Relaxed structures from a DFT study of InCp adsorbed on hydroxylated bixbyite In2O3(111), with 3.4 bridging OH per nm²

They can include metastable forms and reference structures, such as a clean host or a free molecule. Learned potentials proposed many of the starting structures, and made any amorphous part.

A slab (C5H17In49O78), relaxed in r2SCAN+rVV10 with the first 49 atoms held:
149
Lattice="14.3236 0 0 -7.1618 12.4046 0 0 0 32" pbc="T T F"
H 4.276 0.312 5.001
H 11.913 3.546 5
H 5.291 8.563 5
H 0.086 6.326 5.257
H -1.729 9.163 5.256
H 1.632 9.319 5.257
O 4.125 0.157 5.938
O 12.12 3.493 5.937
O 5.232 8.755 5.94
O -0.043 6.332 6.211
O 1.694 9.202 6.211
O -1.659 9.272 6.21
O 3.449 5.996 6.622
O -3.696 6.417 6.621
O 0.241 12.394 6.621
O 8.838 3.029 6.812
O 5.363 3.233 6.812
O 7.277 6.14 6.812
O 10.528 0.131 6.859
O 2.008 3.218 6.858
O 8.942 9.053 6.859
In -1.904 5.331 7.169
In 3.492 8.091 7.17
In -1.595 11.385 7.169
In 3.666 1.933 7.328
In 7.031 1.986 7.265
In 10.812 2.209 7.328
In 9.084 5.096 7.264
In 5.364 5.319 7.264
In 7 8.26 7.328
In -0.003 8.269 7.389
In 1.7 5.216 7.525
In -3.497 8.32 7.525
In 1.79 11.269 7.525
In 0.347 2.245 7.673
In -5.394 10.978 7.673
In 5.04 11.583 7.672
O 1.87 0.644 7.817
O 12.826 1.298 7.816
O 6.782 10.46 7.818
O -0.257 4.351 8.133
O 3.517 10.007 8.134
O -3.268 10.448 8.133
O 5.279 0.783 8.196
O 11.002 4.181 8.196
O 5.197 7.437 8.195
O -1.653 7.294 8.305
O 1.667 7.327 8.305
O -0.021 10.185 8.306
O 7.313 2.231 9.343
O 5.442 4.946 9.339
O 8.727 5.213 9.337
O 10.551 1.852 9.544
O 3.502 2.339 9.545
O 7.442 8.217 9.543
O 1.933 4.884 9.7
O -3.906 8.271 9.699
O 1.947 11.648 9.709
O 0.293 2.026 9.86
O -5.548 11.144 9.866
O 5.26 11.647 9.859
In 2.054 0.881 10.141
In 5.428 1.274 10.201
In 12.542 1.345 10.166
In 10.503 4.051 10.21
In 5.555 7.079 10.212
In 6.888 10.19 10.173
In -0.012 4.146 10.311
In 7.172 4.147 10.345
In -3.571 10.315 10.293
In 3.571 10.336 10.316
In 3.799 4.226 10.45
In 0.252 10.462 10.421
In 8.772 1.205 10.469
In 1.777 6.935 10.452
In 8.897 6.992 10.478
In -2.062 7.374 10.452
O -0.289 6.257 10.797
O 1.867 9.035 10.816
O -1.606 9.52 10.816
O -3.258 12.373 10.946
O -1.936 3.387 10.963
O 5.188 9.042 10.976
O 6.872 0.013 11.17
O 10.831 5.926 11.153
O 3.752 6.409 11.157
O 5.649 3.029 11.38
O 8.874 3.336 11.413
O 6.983 6.03 11.395
O 1.682 1.043 12.342
O 12.658 0.952 12.33
O 7.212 10.498 12.329
O 9.116 0.916 12.519
O 0.262 3.959 12.507
O 3.34 4.023 12.488
O 9.023 7.483 12.494
O -3.841 10.183 12.516
O 3.577 10.688 12.498
O -1.881 7.59 12.832
O 1.49 6.976 12.856
O 0.305 10.162 12.908
In -0.359 6.033 12.977
In 2.104 9.089 12.99
In -1.792 9.643 13
In -3.765 12.294 13.025
In -1.698 3.061 13.122
In 5.364 9.428 13.128
In 0.004 0.012 13.224
In 3.476 6.089 13.345
In 10.65 6.332 13.348
In 0.275 12.291 13.269
In 5.23 3.32 13.364
In 10.868 0.181 13.48
In 1.854 2.958 13.5
In 9.002 2.967 13.485
In 7.286 6.325 13.461
In 8.751 9.296 13.5
O -2.018 5.041 13.807
O 3.79 8.165 13.805
O 8.927 5.037 13.939
O 5.451 5.309 13.932
O -1.81 11.695 13.959
O 3.822 1.772 14.131
O 6.858 1.957 14.149
O 10.904 2.253 14.089
O 6.916 8.325 14.078
O 0.063 1.937 14.442
O -5.457 11.446 14.4
O 5.48 11.457 14.419
O 2.225 4.735 14.747
O -4.089 8.16 14.727
O 1.97 11.844 14.712
In 5.348 0.941 15.337
H -5.301 11.649 15.333
H -0.065 1.937 15.398
H 5.545 11.314 15.37
H 2.478 4.652 15.671
H -4.255 8 15.662
H 1.912 12.033 15.654
H 1.667 0.107 17.371
C 2.663 0.53 17.427
H -3.203 11.149 17.362
C -3.32 12.222 17.42
C 4.938 0.769 17.532
C 2.957 1.921 17.572
H 2.222 2.714 17.605
C 4.319 2.082 17.666
H 4.857 3.008 17.815
H 5.89 0.517 17.987

A slab (C5H17In49O78), relaxed in r2SCAN+rVV10 with the first 49 atoms held:
149
Lattice="14.3236 0 0 -7.1618 12.4046 0 0 0 32" pbc="T T F"
H 4.276 0.312 5.001
H 11.913 3.546 5
H 5.291 8.563 5
H 0.086 6.326 5.257
H -1.729 9.163 5.256
H 1.632 9.319 5.257
O 4.125 0.157 5.938
O 12.12 3.493 5.937
O 5.232 8.755 5.94
O -0.043 6.332 6.211
O 1.694 9.202 6.211
O -1.659 9.272 6.21
O 3.449 5.996 6.622
O -3.696 6.417 6.621
O 0.241 12.394 6.621
O 8.838 3.029 6.812
O 5.363 3.233 6.812
O 7.277 6.14 6.812
O 10.528 0.131 6.859
O 2.008 3.218 6.858
O 8.942 9.053 6.859
In -1.904 5.331 7.169
In 3.492 8.091 7.17
In -1.595 11.385 7.169
In 3.666 1.933 7.328
In 7.031 1.986 7.265
In 10.812 2.209 7.328
In 9.084 5.096 7.264
In 5.364 5.319 7.264
In 7 8.26 7.328
In -0.003 8.269 7.389
In 1.7 5.216 7.525
In -3.497 8.32 7.525
In 1.79 11.269 7.525
In 0.347 2.245 7.673
In -5.394 10.978 7.673
In 5.04 11.583 7.672
O 1.87 0.644 7.817
O 12.826 1.298 7.816
O 6.782 10.46 7.818
O -0.257 4.351 8.133
O 3.517 10.007 8.134
O -3.268 10.448 8.133
O 5.279 0.783 8.196
O 11.002 4.181 8.196
O 5.197 7.437 8.195
O -1.653 7.294 8.305
O 1.667 7.327 8.305
O -0.021 10.185 8.306
O 7.316 2.249 9.323
O 5.451 4.941 9.322
O 8.714 5.211 9.322
O 10.555 1.844 9.524
O 3.479 2.338 9.523
O 7.444 8.22 9.523
O 1.937 4.878 9.69
O -3.906 8.284 9.69
O 1.963 11.644 9.69
O 0.292 2.025 9.853
O -5.556 11.136 9.853
O 5.258 11.646 9.852
In 2.055 0.87 10.17
In 5.414 1.281 10.203
In 12.539 1.345 10.169
In 10.504 4.047 10.203
In 5.563 7.073 10.202
In 6.886 10.187 10.169
In -0.002 4.145 10.326
In -3.572 10.331 10.324
In 3.569 10.332 10.322
In 7.16 4.134 10.361
In 3.819 4.214 10.447
In 8.9 6.987 10.448
In 8.76 1.2 10.451
In 1.781 6.918 10.455
In -2.061 7.396 10.457
In 0.272 10.49 10.457
O -0.304 6.249 10.784
O 1.895 9.017 10.777
O -1.598 9.539 10.785
O -1.932 3.385 10.953
O 5.192 9.04 10.952
O -3.265 12.383 10.952
O 6.878 0.059 11.124
O 10.827 5.928 11.119
O 3.772 6.414 11.119
O 5.606 3.037 11.371
O 8.888 3.335 11.372
O 6.988 6.03 11.371
O 12.646 0.942 12.317
O 1.653 0.978 12.316
O 7.18 10.483 12.316
O 9.141 0.853 12.45
O 3.328 4.053 12.444
O 9.007 7.492 12.447
O 0.263 3.965 12.523
O -3.862 10.194 12.515
O 3.592 10.65 12.516
O 1.509 6.938 12.762
O -1.906 7.624 12.766
O 0.396 10.237 12.775
In -0.369 6.067 12.985
In 2.092 9.05 12.963
In -1.729 9.683 12.981
In -1.696 3.061 13.114
In 5.355 9.409 13.113
In -3.664 12.337 13.113
In 14.322 0 13.213
In 7.336 0.022 13.309
In 3.51 6.032 13.302
In 10.629 6.345 13.301
In 8.968 2.961 13.44
In 5.239 3.154 13.439
In 7.272 6.289 13.44
In 10.835 0.177 13.459
In 1.898 2.927 13.459
In 8.749 9.297 13.458
O -2.034 5.058 13.773
O 3.79 8.119 13.774
O -1.767 11.623 13.779
O 7.063 2.126 13.897
O 8.946 5.055 13.894
O 5.47 5.222 13.894
O 3.683 1.832 14.047
O 10.889 2.269 14.049
O 6.907 8.298 14.047
O 0.032 1.937 14.41
O -5.503 11.407 14.407
O 5.462 11.463 14.406
O -4.182 8.092 14.748
O 2.28 4.73 14.763
O 1.924 12.004 14.77
H -0.1 1.937 15.363
H 5.519 11.344 15.36
H -5.433 11.52 15.361
H 9.028 0.119 15.579
H 2.75 4.538 15.581
H 9.776 7.822 15.597
H 2.209 7.799 15.719
H 0.955 10.175 15.712
H 0.357 5.867 15.805
C 0.149 6.929 15.791
H -2.075 7.051 15.836
C -1.121 7.554 15.826
C 1.139 7.952 15.762
C -0.924 8.958 15.8
C 0.478 9.204 15.765
H -1.696 9.716 15.839
In 0.014 8.145 18.109
